Relaxed structures from a DFT study of Ni on Cu's site at the 1/2⟨110⟩ edge dislocation in Cu (Fm-3m)

They can include metastable forms and reference structures, such as a clean host or a free molecule. Learned potentials proposed many of the starting structures, and made any amorphous part.

The defect in the perfect supercell (Cu287Ni), relaxed in PBEsol with the first 48 atoms held:
288
Lattice="20.1574 0 0 10.0787 18.5157 0 0 0 8.7284" pbc="T T T"
Cu 5.039 6.172 0
Cu 7.559 6.172 0
Cu 10.079 6.172 0
Cu 12.598 6.172 0
Cu 8.819 2.057 0.727
Cu 16.378 8.229 0.727
Cu 18.898 8.229 0.727
Cu 21.417 8.229 0.727
Cu 18.898 14.401 0.727
Cu 7.559 4.115 1.455
Cu 10.079 4.115 1.455
Cu 17.638 10.287 1.455
Cu 20.157 10.287 1.455
Cu 8.819 0 2.182
Cu 6.299 6.172 2.182
Cu 8.819 6.172 2.182
Cu 11.339 6.172 2.182
Cu 18.898 12.344 2.182
Cu 15.118 8.229 2.91
Cu 17.638 8.229 2.91
Cu 20.157 8.229 2.91
Cu 22.677 8.229 2.91
Cu 8.819 4.115 3.637
Cu 18.898 10.287 3.637
Cu 5.039 6.172 4.364
Cu 7.559 6.172 4.364
Cu 10.079 6.172 4.364
Cu 12.598 6.172 4.364
Cu 8.819 2.057 5.092
Cu 16.378 8.229 5.092
Cu 18.898 8.229 5.092
Cu 21.417 8.229 5.092
Cu 18.898 14.401 5.092
Cu 7.559 4.115 5.819
Cu 10.079 4.115 5.819
Cu 17.638 10.287 5.819
Cu 20.157 10.287 5.819
Cu 8.819 0 6.546
Cu 6.299 6.172 6.546
Cu 8.819 6.172 6.546
Cu 11.339 6.172 6.546
Cu 18.898 12.344 6.546
Cu 15.118 8.229 7.274
Cu 17.638 8.229 7.274
Cu 20.157 8.229 7.274
Cu 22.677 8.229 7.274
Cu 8.819 4.115 8.001
Cu 18.898 10.287 8.001
Cu 2.516 -0.002 -0.001
Cu 5.038 0 0
Cu 7.559 0 0
Cu 10.079 0 0
Cu 12.601 -0.001 0
Cu 15.122 -0.002 -0.001
Cu 15.118 6.171 0
Cu 17.638 6.171 0.001
Cu 20.157 6.171 0.001
Cu 22.677 6.171 0
Cu 12.598 12.345 -0.001
Cu 15.118 12.344 0
Cu 17.638 12.344 0
Cu 20.158 12.344 0
Cu 22.678 12.344 0
Cu 1.258 2.053 0.728
Cu 3.779 2.056 0.727
Cu 6.299 2.057 0.727
Cu 11.339 2.057 0.727
Cu 13.859 2.056 0.727
Cu 16.38 2.053 0.728
Cu 18.898 2.054 0.729
Cu 6.299 8.23 0.727
Cu 8.819 8.23 0.727
Cu 11.339 8.23 0.727
Cu 13.859 8.229 0.727
Cu 23.937 8.229 0.728
Cu 8.819 14.412 0.719
Cu 11.339 14.402 0.727
Cu 13.857 14.402 0.727
Cu 16.377 14.402 0.727
Cu 21.419 14.402 0.728
Cu 23.939 14.401 0.727
Cu 26.458 14.401 0.727
Cu 10.072 16.459 1.445
Cu 27.724 16.459 1.446
Cu 2.519 4.114 1.455
Cu 5.039 4.114 1.455
Cu 12.599 4.114 1.455
Cu 15.119 4.113 1.455
Cu 17.638 4.113 1.456
Cu 20.157 4.113 1.456
Cu 7.559 10.288 1.453
Cu 10.079 10.288 1.453
Cu 12.599 10.287 1.454
Cu 15.118 10.287 1.455
Cu 22.677 10.287 1.455
Cu 25.197 10.287 1.454
Cu 12.595 16.458 1.454
Cu 15.116 16.458 1.455
Cu 17.637 16.458 1.454
Cu 20.158 16.458 1.454
Cu 22.68 16.458 1.455
Cu 25.201 16.457 1.454
Cu 1.257 -0.001 2.182
Cu 3.777 -0.001 2.182
Cu 6.298 0 2.182
Cu 11.34 0 2.181
Cu 13.861 -0.001 2.182
Cu 16.381 -0.002 2.182
Cu 18.897 0 2.184
Cu 3.779 6.172 2.182
Cu 13.858 6.172 2.182
Cu 16.378 6.171 2.183
Cu 18.898 6.171 2.183
Cu 21.417 6.171 2.183
Cu 8.819 12.347 2.178
Cu 11.339 12.345 2.18
Cu 13.858 12.344 2.182
Cu 16.378 12.344 2.182
Cu 21.418 12.344 2.182
Cu 23.938 12.344 2.182
Cu 26.457 12.344 2.18
Cu 2.519 2.057 2.909
Cu 5.039 2.057 2.909
Cu 7.559 2.057 2.909
Cu 10.079 2.057 2.909
Cu 12.599 2.057 2.909
Cu 15.119 2.056 2.909
Cu 17.638 2.056 2.911
Cu 20.157 2.056 2.911
Cu 5.04 8.229 2.909
Cu 7.559 8.23 2.909
Cu 10.079 8.23 2.909
Cu 12.598 8.23 2.909
Cu 10.078 14.402 2.905
Cu 12.597 14.402 2.909
Cu 15.117 14.402 2.91
Cu 17.638 14.402 2.91
Cu 20.158 14.401 2.909
Cu 22.679 14.401 2.91
Cu 25.199 14.401 2.909
Cu 27.718 14.402 2.906
Cu 3.779 4.114 3.637
Cu 6.299 4.115 3.637
Cu 11.339 4.114 3.637
Cu 13.859 4.114 3.637
Cu 16.378 4.113 3.638
Cu 18.898 4.113 3.639
Cu 21.417 4.114 3.638
Cu 6.3 10.287 3.636
Cu 8.819 10.288 3.635
Cu 11.338 10.288 3.636
Cu 13.858 10.287 3.637
Cu 16.378 10.287 3.637
Cu 21.418 10.286 3.637
Cu 23.938 10.287 3.637
Cu 11.334 16.459 3.636
Cu 13.856 16.459 3.637
Cu 16.377 16.458 3.637
Cu 18.898 16.458 3.637
Cu 21.418 16.458 3.636
Cu 23.94 16.458 3.637
Cu 26.462 16.458 3.637
Cu 28.976 16.459 3.636
Cu -0.001 -0.001 4.367
Cu 2.518 0 4.364
Cu 5.038 0 4.364
Cu 7.559 0 4.364
Cu 10.079 0 4.364
Cu 12.6 0 4.364
Cu 15.12 -0.001 4.364
Cu 17.638 -0.001 4.368
Cu 15.118 6.171 4.364
Cu 17.638 6.171 4.365
Cu 20.157 6.171 4.365
Cu 22.677 6.172 4.364
Cu 7.56 12.345 4.362
Cu 10.079 12.345 4.362
Cu 12.598 12.345 4.364
Cu 15.118 12.345 4.365
Cu 17.638 12.344 4.364
Cu 20.158 12.344 4.364
Cu 22.678 12.344 4.364
Cu 25.198 12.344 4.364
Cu 1.26 2.057 5.093
Cu 3.779 2.057 5.092
Cu 6.299 2.057 5.091
Cu 11.339 2.057 5.091
Cu 13.858 2.057 5.091
Cu 16.378 2.057 5.093
Cu 18.897 2.054 5.096
Cu 6.299 8.23 5.091
Cu 8.819 8.23 5.091
Cu 11.338 8.23 5.091
Cu 13.858 8.229 5.092
Cu 23.937 8.229 5.092
Cu 8.819 14.402 5.088
Cu 11.336 14.403 5.091
Cu 13.856 14.402 5.092
Cu 16.377 14.402 5.092
Cu 21.419 14.401 5.092
Cu 23.94 14.402 5.092
Cu 26.46 14.402 5.091
Cu 2.52 4.114 5.819
Cu 5.039 4.114 5.819
Cu 12.598 4.114 5.819
Cu 15.118 4.114 5.82
Cu 17.637 4.113 5.82
Cu 20.157 4.113 5.82
Cu 7.559 10.288 5.818
Cu 10.078 10.289 5.818
Cu 12.598 10.288 5.819
Cu 15.118 10.287 5.819
Cu 22.677 10.287 5.819
Cu 25.197 10.287 5.819
Cu 10.072 16.458 5.828
Cu 12.594 16.459 5.819
Cu 15.116 16.459 5.819
Cu 17.637 16.459 5.819
Cu 20.158 16.458 5.819
Cu 22.679 16.458 5.819
Cu 25.201 16.459 5.819
Cu 27.723 16.458 5.828
Cu 1.259 0 6.546
Cu 3.778 0 6.546
Cu 6.298 0 6.546
Cu 11.34 -0.001 6.546
Cu 13.859 -0.001 6.546
Cu 16.378 -0.001 6.547
Cu 3.78 6.172 6.546
Cu 13.858 6.172 6.547
Cu 16.378 6.171 6.547
Cu 18.898 6.171 6.547
Cu 21.417 6.171 6.547
Cu 8.819 12.347 6.545
Cu 11.336 12.348 6.546
Cu 13.858 12.345 6.546
Cu 16.378 12.344 6.547
Cu 21.418 12.344 6.546
Cu 23.938 12.345 6.546
Cu 26.459 12.348 6.546
Cu 28.976 18.505 6.555
Cu 2.519 2.057 7.275
Cu 5.039 2.057 7.274
Cu 7.559 2.057 7.274
Cu 10.079 2.057 7.274
Cu 12.598 2.057 7.273
Cu 15.118 2.056 7.274
Cu 17.638 2.054 7.275
Cu 20.157 2.053 7.275
Cu 5.04 8.23 7.274
Cu 7.559 8.23 7.273
Cu 10.079 8.23 7.273
Cu 12.598 8.23 7.274
Cu 10.072 14.411 7.275
Cu 12.595 14.403 7.274
Cu 15.116 14.402 7.274
Cu 17.637 14.401 7.274
Cu 20.158 14.401 7.274
Cu 22.679 14.402 7.274
Cu 25.2 14.403 7.274
Cu 27.722 14.412 7.275
Cu 3.779 4.114 8.001
Cu 6.299 4.115 8.001
Cu 11.339 4.115 8.001
Cu 13.858 4.114 8.001
Cu 16.378 4.112 8.002
Cu 18.898 4.113 8.002
Cu 21.417 4.113 8.002
Cu 6.3 10.288 8
Cu 8.819 10.288 8
Cu 11.338 10.289 8
Cu 13.858 10.287 8.001
Cu 16.378 10.286 8.001
Cu 21.417 10.286 8.001
Cu 23.937 10.287 8.001
Cu 11.326 16.458 8.001
Cu 13.853 16.459 8.001
Cu 16.376 16.459 8.001
Cu 18.898 16.458 8.001
Cu 21.419 16.458 8.001
Cu 23.942 16.458 8.001
Cu 26.47 16.459 8.001
Ni 28.976 16.459 8
Cu 7.56 12.348 8.726
Cu 10.078 12.348 8.727
Cu 25.198 12.344 8.727
Cu 10.073 18.505 8.726
Cu 27.724 18.506 8.726
